Relaxed structures: Im-3m Ta(110) on R-3m CuFeO2(11-20)

8 cells of Ta(110) on 1 of CuFeO2(11-20), with [1-1-3] along [1-100]; the film is strained by +2.3% and −4.9% in the plane and +2.0% along its normal. The learned potential PET-MAD placed the film on the substrate, for up to three pairs of terminations. DFT then relaxed up to 6 Å on each side of the interface, with the rest of the substrate held and the rest of the film rigid, and the same atoms of each slab alone.

The interface (30 Cu, 30 Fe, 60 O and 40 Ta atoms), relaxed in r2SCAN+rVV10:
160
Lattice="5.199 0 0 -1.733 11.4884 0 0 0 46.08" pbc="T T F"
O 3.663 1 6.918
O 3.271 4.732 6.923
O 0.197 6.744 6.917
O -0.196 10.476 6.923
Cu 3.466 2.865 7.05
Cu -0.001 8.61 7.05
Fe 1.733 5.738 7.118
Fe 3.466 11.482 7.118
Fe 4.332 5.741 8.269
Fe 0.866 11.485 8.269
O 0.929 1.035 8.439
O 0.805 4.702 8.442
O 2.662 6.779 8.439
O 2.538 10.446 8.442
Cu 0.868 2.869 8.523
Cu 2.601 8.613 8.523
Fe 0 -0.001 9.909
O 3.484 1.003 9.853
Cu 3.469 2.87 9.867
O 3.45 4.738 9.856
Fe 1.733 5.744 9.909
O 0.018 6.747 9.854
Cu 0.003 8.615 9.867
O -0.016 10.482 9.856
Fe 2.599 0.001 11.311
Fe -0.867 5.745 11.311
O 0.873 1.012 11.357
Cu 0.87 2.871 11.36
O 0.861 4.731 11.358
O 2.607 6.757 11.357
Cu 2.603 8.616 11.36
O 2.594 10.476 11.358
Fe 0 0 12.793
O 3.466 1.05 12.793
Cu 3.466 2.872 12.793
O 3.466 4.694 12.793
Fe 1.733 5.744 12.793
O 0 6.794 12.793
Cu 0 8.616 12.793
O 0 10.438 12.793
Fe 2.599 0 14.294
O 0.866 1.05 14.294
Cu 0.866 2.872 14.294
O 0.866 4.694 14.294
Fe -0.867 5.744 14.294
O 2.599 6.794 14.294
Cu 2.599 8.616 14.294
O 2.599 10.438 14.294
Fe 0 0 15.795
O 3.466 1.05 15.795
Cu 3.466 2.872 15.795
O 3.466 4.694 15.795
Fe 1.733 5.744 15.795
O 0 6.794 15.795
Cu 0 8.616 15.795
O 0 10.438 15.795
Fe 2.599 0 17.296
O 0.866 1.05 17.296
Cu 0.866 2.872 17.296
O 0.866 4.694 17.296
Fe -0.867 5.744 17.296
O 2.599 6.794 17.296
Cu 2.599 8.616 17.296
O 2.599 10.438 17.296
Fe 0 0 18.796
O 3.466 1.05 18.796
Cu 3.466 2.872 18.796
O 3.466 4.694 18.796
Fe 1.733 5.744 18.796
O 0 6.794 18.796
Cu 0 8.616 18.796
O 0 10.438 18.796
Fe 2.599 0 20.297
O 0.866 1.05 20.297
Cu 0.866 2.872 20.297
O 0.866 4.694 20.297
Fe -0.867 5.744 20.297
O 2.599 6.794 20.297
Cu 2.599 8.616 20.297
O 2.599 10.438 20.297
Fe 0 0 21.798
O 3.466 1.05 21.798
Cu 3.466 2.872 21.798
O 3.466 4.694 21.798
Fe 1.733 5.744 21.798
O 0 6.794 21.798
Cu 0 8.616 21.798
O 0 10.438 21.798
Fe 2.601 -0.001 23.31
O 0.874 1.063 23.293
Cu 0.878 2.881 23.286
O 0.87 4.699 23.304
Fe -0.864 5.751 23.304
O 2.612 6.815 23.307
Cu 2.606 8.631 23.282
O 2.597 10.446 23.319
Fe 5.186 0.056 24.787
O 3.496 1.086 24.834
Cu 3.475 2.893 24.757
O 3.47 4.699 24.824
Fe 1.756 5.75 24.774
O 0.047 6.836 24.809
Cu -0.018 8.634 24.846
O -0.051 10.44 24.811
Cu 0.967 2.966 25.95
Fe 2.554 0.026 26.249
O 0.924 1.135 26.252
O 0.836 4.753 26.284
Fe -0.83 5.781 26.262
O 2.657 6.756 26.348
O 2.51 10.433 26.269
Cu 2.564 8.582 26.362
Cu -0.157 8.41 27.556
Fe 1.651 5.859 27.771
O 0.23 10.341 27.761
Fe 3.532 10.527 27.827
Cu 0.219 1.845 27.909
O -0.296 6.53 28.149
O 2.869 4.338 28.585
O 3.117 1.359 28.747
Ta 0.267 10.03 29.738
Ta 3.934 3.021 29.782
Ta 3.537 5.928 29.813
Ta 3.05 8.748 29.817
Ta 4.288 0.102 29.91
Ta 1.215 4.281 29.894
Ta 0.77 7.206 29.873
Ta 1.521 1.46 30.011
Ta 2.51 3.629 32.211
Ta -0.289 5.081 32.18
Ta -0.719 7.944 32.196
Ta 1.673 9.366 32.239
Ta 2.945 0.734 32.285
Ta 0.109 2.201 32.252
Ta 2.11 6.511 32.255
Ta -1.154 10.797 32.252
Ta 4.36 0.032 34.61
Ta 1.544 1.468 34.61
Ta 3.927 2.904 34.61
Ta 1.111 4.34 34.61
Ta 3.494 5.776 34.61
Ta 0.678 7.212 34.61
Ta 3.061 8.648 34.61
Ta 0.244 10.084 34.61
Ta 2.954 0.754 37.003
Ta 0.138 2.19 37.003
Ta 2.521 3.626 37.003
Ta -0.296 5.062 37.003
Ta 2.087 6.498 37.003
Ta -0.729 7.934 37.003
Ta 1.654 9.37 37.003
Ta -1.162 10.806 37.003
Ta 4.361 0.037 39.262
Ta 1.545 1.473 39.262
Ta 3.928 2.909 39.262
Ta 1.111 4.346 39.262
Ta 3.494 5.782 39.262
Ta 0.678 7.218 39.262
Ta 3.061 8.654 39.262
Ta 0.245 10.09 39.262

The slab of R-3m CuFeO2(11-20) alone (30 Cu, 30 Fe and 60 O atoms), relaxed in r2SCAN+rVV10:
120
Lattice="5.199 0 0 -1.733 11.4884 0 0 0 34.56" pbc="T T F"
O 3.663 1 6.903
O 3.271 4.732 6.907
O 0.197 6.744 6.902
O -0.196 10.476 6.908
Cu 3.466 2.865 7.035
Cu -0.001 8.61 7.035
Fe 1.733 5.738 7.103
Fe 3.466 11.482 7.103
Fe 4.332 5.741 8.254
Fe 0.866 11.485 8.254
O 0.929 1.035 8.424
O 0.805 4.702 8.428
O 2.662 6.779 8.424
O 2.538 10.446 8.427
Cu 0.868 2.869 8.508
Cu 2.601 8.613 8.508
O 3.484 1.003 9.838
O 3.45 4.738 9.841
O 0.018 6.747 9.838
O -0.016 10.482 9.841
Fe 0 -0.001 9.894
Cu 3.469 2.87 9.852
Fe 1.733 5.744 9.894
Cu 0.003 8.615 9.852
Fe 2.599 0.001 11.296
O 0.873 1.012 11.342
Cu 0.87 2.871 11.345
O 0.861 4.731 11.343
Fe -0.867 5.745 11.296
O 2.607 6.757 11.342
Cu 2.603 8.616 11.344
O 2.594 10.476 11.343
Fe 0 0 12.778
O 3.466 1.05 12.778
Cu 3.466 2.872 12.778
O 3.466 4.694 12.778
Fe 1.733 5.744 12.778
O 0 6.794 12.778
Cu 0 8.616 12.778
O 0 10.438 12.778
Fe 2.599 0 14.279
O 0.866 1.05 14.279
Cu 0.866 2.872 14.279
O 0.866 4.694 14.279
Fe -0.867 5.744 14.279
O 2.599 6.794 14.279
Cu 2.599 8.616 14.279
O 2.599 10.438 14.279
Fe 0 0 15.78
O 3.466 1.05 15.78
Cu 3.466 2.872 15.78
O 3.466 4.694 15.78
Fe 1.733 5.744 15.78
O 0 6.794 15.78
Cu 0 8.616 15.78
O 0 10.438 15.78
Fe 2.599 0 17.28
O 0.866 1.05 17.28
Cu 0.866 2.872 17.28
O 0.866 4.694 17.28
Fe -0.867 5.744 17.28
O 2.599 6.794 17.28
Cu 2.599 8.616 17.28
O 2.599 10.438 17.28
Fe 0 0 18.781
O 3.466 1.05 18.781
Cu 3.466 2.872 18.781
O 3.466 4.694 18.781
Fe 1.733 5.744 18.781
O 0 6.794 18.781
Cu 0 8.616 18.781
O 0 10.438 18.781
Fe 2.599 0 20.282
O 0.866 1.05 20.282
Cu 0.866 2.872 20.282
O 0.866 4.694 20.282
Fe -0.867 5.744 20.282
O 2.599 6.794 20.282
Cu 2.599 8.616 20.282
O 2.599 10.438 20.282
Fe 0 0 21.783
O 3.466 1.05 21.783
Cu 3.466 2.872 21.783
O 3.466 4.694 21.783
Fe 1.733 5.744 21.783
O 0 6.794 21.783
Cu 0 8.616 21.783
O 0 10.438 21.783
Cu 0.866 2.873 23.243
Cu 2.599 8.617 23.243
Fe 2.598 0.001 23.299
O 0.869 1.06 23.258
O 0.861 4.686 23.259
Fe 4.331 5.745 23.299
O 2.602 6.805 23.258
O 2.594 10.43 23.259
Fe 5.198 0.002 24.708
Fe 1.732 5.746 24.708
O 3.472 1.049 24.77
Cu 3.465 2.873 24.774
O 3.458 4.698 24.77
O 0.006 6.793 24.77
Cu -0.001 8.617 24.774
O -0.008 10.442 24.77
Cu 0.866 2.873 26.11
Cu 2.599 8.618 26.11
O 0.906 1.072 26.215
O 0.825 4.675 26.215
O 2.639 6.816 26.215
O 2.558 10.42 26.215
Fe 2.598 0.001 26.394
Fe 4.331 5.745 26.394
Fe 5.197 0.003 27.566
Cu 3.464 2.874 27.554
Fe 1.731 5.747 27.566
Cu -0.002 8.618 27.554
O 3.662 1.06 27.721
O 3.265 4.687 27.721
O 0.196 6.805 27.721
O -0.201 10.431 27.721

The strained slab of Im-3m Ta(110) alone (40 Ta atoms), relaxed in r2SCAN+rVV10:
40
Lattice="5.199 0 0 -1.733 11.4884 0 0 0 22.4" pbc="T T F"
Ta 4.389 0.24 6.53
Ta 1.574 1.675 6.53
Ta 3.956 3.112 6.531
Ta 1.141 4.548 6.531
Ta 3.523 5.984 6.53
Ta 0.708 7.42 6.531
Ta 3.09 8.857 6.53
Ta 0.274 10.292 6.53
Ta 2.981 0.958 8.822
Ta 0.166 2.394 8.822
Ta 2.548 3.83 8.822
Ta -0.268 5.266 8.822
Ta 2.115 6.702 8.822
Ta -0.701 8.138 8.822
Ta 1.682 9.574 8.822
Ta -1.134 11.01 8.822
Ta 4.389 0.239 11.201
Ta 1.573 1.675 11.201
Ta 3.956 3.111 11.201
Ta 1.14 4.547 11.201
Ta 3.523 5.983 11.201
Ta 0.707 7.419 11.201
Ta 3.09 8.855 11.201
Ta 0.274 10.291 11.201
Ta 2.983 0.961 13.594
Ta 0.167 2.397 13.594
Ta 2.55 3.833 13.594
Ta -0.266 5.269 13.594
Ta 2.116 6.705 13.594
Ta -0.7 8.141 13.594
Ta 1.683 9.578 13.594
Ta -1.133 11.014 13.594
Ta 4.39 0.245 15.853
Ta 1.574 1.681 15.853
Ta 3.957 3.117 15.853
Ta 1.141 4.553 15.853
Ta 3.524 5.989 15.853
Ta 0.708 7.425 15.853
Ta 3.09 8.861 15.853
Ta 0.274 10.297 15.853
